Relaxed structures: Mn2Ga2Sn

Films of Mn2Ga2Sn with (10-10) faces were cut to different thicknesses. Each has the bulk's composition, and bare surfaces. Indices refer to the conventional cell of the ordered crystal (P-3m1). The in-plane lattice was held at the bulk's, and all atoms relaxed.

The (10-10) surface of Mn2Ga2Sn (P-3m1), 3.8 Å film, spin-polarized, relaxed in r2SCAN (VASP):
5
Lattice="4.4635 0 0 0 5.1017 0 0 0 15.505" pbc="T T F"
Mn 0 0.721 6.342
Ga 0 3.265 6.635
Sn 2.232 0 7.752
Ga 0 1.837 8.87
Mn 0 4.381 9.163

The (10-10) surface of Mn2Ga2Sn (P-3m1), 3.8 Å film, spin-polarized, relaxed in PBEsol (VASP):
5
Lattice="4.338 0 0 0 4.9546 0 0 0 15.505" pbc="T T F"
Mn 0 0.66 6.457
Ga 0 3.135 6.628
Sn 2.169 0 7.752
Ga 0 1.82 8.877
Mn 0 4.295 9.048

The (10-10) surface of Mn2Ga2Sn (P-3m1), 7.5 Å film, spin-polarized, relaxed in r2SCAN (VASP):
10
Lattice="4.4635 0 0 0 5.1017 0 0 0 19.2625" pbc="T T F"
Mn 0 0.772 6.544
Ga 0 3.256 6.688
Sn 2.232 4.828 7.469
Ga 0 1.876 9.048
Mn 0 4.393 9.192
Mn 2.232 0.708 10.07
Ga 2.232 3.225 10.214
Sn 0 0.274 11.794
Ga 2.232 1.846 12.575
Mn 2.232 4.33 12.719

The (10-10) surface of Mn2Ga2Sn (P-3m1), 7.5 Å film, spin-polarized, relaxed in PBEsol (VASP):
10
Lattice="4.338 0 0 0 4.9546 0 0 0 19.2625" pbc="T T F"
Mn 0 0.672 6.548
Ga 0 3.118 6.743
Sn 2.169 0.003 7.656
Ga 0 1.873 9.121
Mn 0 4.372 9.068
Ga 2.169 3.081 10.141
Mn 2.169 0.582 10.195
Sn 0 4.952 11.607
Ga 2.169 1.837 12.52
Mn 2.169 4.283 12.714

The (10-10) surface of Mn2Ga2Sn (P-3m1), 11.3 Å film, spin-polarized, relaxed in r2SCAN (VASP):
15
Lattice="4.4635 0 0 0 5.1017 0 0 0 23.0199" pbc="T T F"
Mn 0 0.732 6.291
Ga 0 3.225 6.498
Sn 2.232 4.868 7.335
Ga 0 1.855 8.905
Mn 0 4.364 8.967
Mn 2.232 0.683 10.051
Ga 2.232 3.192 10.245
Sn 0 0 11.51
Ga 2.232 1.91 12.775
Mn 2.232 4.418 12.969
Mn 0 0.737 14.053
Ga 0 3.246 14.115
Sn 2.232 0.234 15.685
Ga 0 1.877 16.522
Mn 0 4.37 16.729

The (10-10) surface of Mn2Ga2Sn (P-3m1), 11.3 Å film, spin-polarized, relaxed in PBEsol (VASP):
15
Lattice="4.338 0 0 0 4.9546 0 0 0 23.0199" pbc="T T F"
Mn 0 0.672 6.514
Ga 0 3.116 6.705
Sn 2.169 4.948 7.644
Mn 0 4.379 9.018
Ga 0 1.898 9.092
Mn 2.169 0.572 10.206
Ga 2.169 3.068 10.257
Sn 0 0 11.51
Ga 2.169 1.886 12.763
Mn 2.169 4.382 12.814
Ga 0 3.057 13.928
Mn 0 0.575 14.002
Sn 2.169 0.007 15.376
Ga 0 1.839 16.315
Mn 0 4.283 16.506
